Relaxed structures: F-43m ScNiSb(100) on C2/m Ga2O3(100)

2 cells of ScNiSb(100) on 2 of Ga2O3(100), with [001] along [001]; the film is strained by +0.2% and −4.3% in the plane and +1.4% along its normal. The learned potential PET-MAD placed the film on the substrate, for up to three pairs of terminations. DFT then relaxed up to 6 Å on each side of the interface, with the rest of the substrate held and the rest of the film rigid, and the same atoms of each slab alone.

The interface (32 Ga, 16 Ni, 48 O, 16 Sb and 16 Sc atoms), relaxed in r2SCAN+rVV10:
128
Lattice="0 5.807 0 -6.0793 0 0 0 0 61.44" pbc="T T F"
O -4.562 1.219 6.81
O -1.522 1.219 6.81
O -4.56 4.522 6.829
O -1.52 4.522 6.829
Ga -3.042 5.777 7.087
Ga -0.002 5.777 7.087
Ga -4.56 2.866 7.688
Ga -1.52 2.866 7.688
O -3.04 2.854 8.75
O 0 2.854 8.75
O -3.04 5.8 8.978
O 0 5.8 8.978
Ga -4.559 5.769 9.992
Ga -1.52 5.769 9.992
Ga -3.042 2.958 10.698
Ga -0.002 2.958 10.698
O -4.561 4.153 10.833
O -1.522 4.153 10.833
O -4.561 1.573 10.903
O -1.521 1.573 10.903
O -3.04 2.749 12.722
O 0 2.749 12.722
O -3.04 0.141 12.81
O 0 0.141 12.81
Ga -4.559 1.353 12.89
Ga -1.52 1.353 12.89
Ga -3.04 4.341 13.698
Ga 0 4.341 13.698
O -4.559 4.299 14.736
O -1.52 4.299 14.736
O -4.559 1.485 14.82
O -1.52 1.485 14.82
Ga -3.04 1.442 15.859
Ga 0 1.442 15.859
Ga -4.559 4.431 16.667
Ga -1.52 4.431 16.667
O -3.04 5.643 16.747
O 0 5.643 16.747
O -3.04 3.035 16.835
O 0 3.035 16.835
O -4.559 4.206 18.663
O -1.52 4.206 18.663
O -4.559 1.599 18.751
O -1.52 1.599 18.751
Ga -3.04 2.811 18.831
Ga 0 2.811 18.831
Ga -4.559 5.799 19.639
Ga -1.52 5.799 19.639
O -3.04 5.756 20.678
O 0 5.756 20.678
O -3.04 2.943 20.762
O 0 2.943 20.762
Ga -4.559 2.9 21.8
Ga -1.52 2.9 21.8
Ga -3.04 0.081 22.608
Ga 0 0.081 22.608
O -4.559 1.293 22.688
O -1.52 1.293 22.688
O -4.559 4.492 22.776
O -1.52 4.492 22.776
O -6.069 5.666 24.602
O -3.052 5.664 24.599
O -6.069 3.068 24.669
O -3.054 3.069 24.676
Ga -4.562 4.279 24.781
Ga -1.522 4.261 24.764
Ga -6.047 1.464 25.538
Ga -3.066 1.458 25.537
O -1.516 1.439 26.509
O -4.557 1.432 26.621
O -4.571 4.378 26.738
O -1.525 4.381 26.682
Ga -3.027 4.33 27.753
Ga -0.031 4.413 27.754
Ga -1.534 1.45 28.374
Ga -4.489 1.374 28.575
O -2.983 0.144 28.663
O -0.057 0.203 28.695
O -2.988 2.721 28.669
O -0.096 2.792 28.662
Ni -5.556 2.401 30.459
Sc -1.064 0.945 31.932
Sb -4.07 0.979 31.913
Sc -4.04 3.919 31.894
Sb -1.038 3.884 31.918
Ni -2.574 2.441 33.463
Ni -5.601 5.352 33.468
Sc -4.098 1.004 34.993
Sb -1.056 0.989 34.987
Sb -4.084 3.905 34.98
Sc -1.045 3.892 34.984
Ni -5.61 2.447 36.514
Ni -2.571 5.351 36.514
Sb -4.09 0.996 38.052
Sc -1.051 0.996 38.052
Sc -4.09 3.899 38.052
Sb -1.051 3.899 38.052
Ni -2.571 2.447 39.59
Ni -5.61 5.351 39.59
Sc -4.09 0.996 41.128
Sb -1.051 0.996 41.128
Sb -4.09 3.899 41.128
Sc -1.051 3.899 41.128
Ni -5.61 2.447 42.666
Ni -2.571 5.351 42.666
Sb -4.09 0.996 44.204
Sc -1.051 0.996 44.204
Sc -4.09 3.899 44.204
Sb -1.051 3.899 44.204
Ni -2.571 2.447 45.742
Ni -5.61 5.351 45.742
Sc -4.09 0.996 47.28
Sb -1.051 0.996 47.28
Sb -4.09 3.899 47.28
Sc -1.051 3.899 47.28
Ni -5.61 2.447 48.818
Ni -2.571 5.351 48.818
Sb -4.095 0.999 50.322
Sb -1.052 3.897 50.322
Sc -1.052 0.995 50.352
Sc -4.092 3.901 50.352
Ni -2.573 2.446 51.84
Ni -5.613 5.351 51.843
Sc -4.1 0.995 53.346
Sc -1.053 3.904 53.347
Sb -1.011 1.043 53.476
Sb -4.145 3.853 53.468
Ni -2.576 5.345 54.665

The strained slab of F-43m ScNiSb(100) alone (16 Ni, 16 Sb and 16 Sc atoms), relaxed in r2SCAN+rVV10:
48
Lattice="0 5.807 0 -6.0793 0 0 0 0 38.4" pbc="T T F"
Ni -5.619 2.451 7.216
Sb -4.054 0.957 8.387
Sb -1.104 3.946 8.387
Sc -1.072 0.993 8.505
Sc -4.085 3.91 8.505
Ni -2.579 2.451 10.009
Ni -5.619 5.354 10.013
Sc -4.107 1.006 11.502
Sb -1.064 0.994 11.53
Sb -4.096 3.907 11.53
Sc -1.053 3.895 11.502
Ni -5.62 2.45 13.045
Ni -2.58 5.354 13.045
Sb -4.1 0.999 14.583
Sc -1.061 0.999 14.583
Sc -4.1 3.902 14.583
Sb -1.061 3.902 14.583
Ni -2.58 2.45 16.121
Ni -5.62 5.354 16.121
Sc -4.1 0.999 17.659
Sb -1.061 0.999 17.659
Sb -4.1 3.902 17.659
Sc -1.061 3.902 17.659
Ni -5.62 2.45 19.197
Ni -2.58 5.354 19.197
Sb -4.1 0.999 20.735
Sc -1.061 0.999 20.735
Sc -4.1 3.902 20.735
Sb -1.061 3.902 20.735
Ni -2.58 2.45 22.273
Ni -5.62 5.354 22.273
Sc -4.1 0.999 23.811
Sb -1.061 0.999 23.811
Sb -4.1 3.902 23.811
Sc -1.061 3.902 23.811
Ni -5.62 2.45 25.348
Ni -2.58 5.354 25.348
Sb -4.105 1.002 26.852
Sc -1.062 0.998 26.883
Sc -4.102 3.904 26.883
Sb -1.062 3.9 26.853
Ni -2.583 2.449 28.371
Ni -5.623 5.354 28.374
Sc -4.11 0.998 29.877
Sc -1.063 3.907 29.878
Sb -1.021 1.046 30.007
Sb -4.155 3.857 29.998
Ni -2.586 5.348 31.196
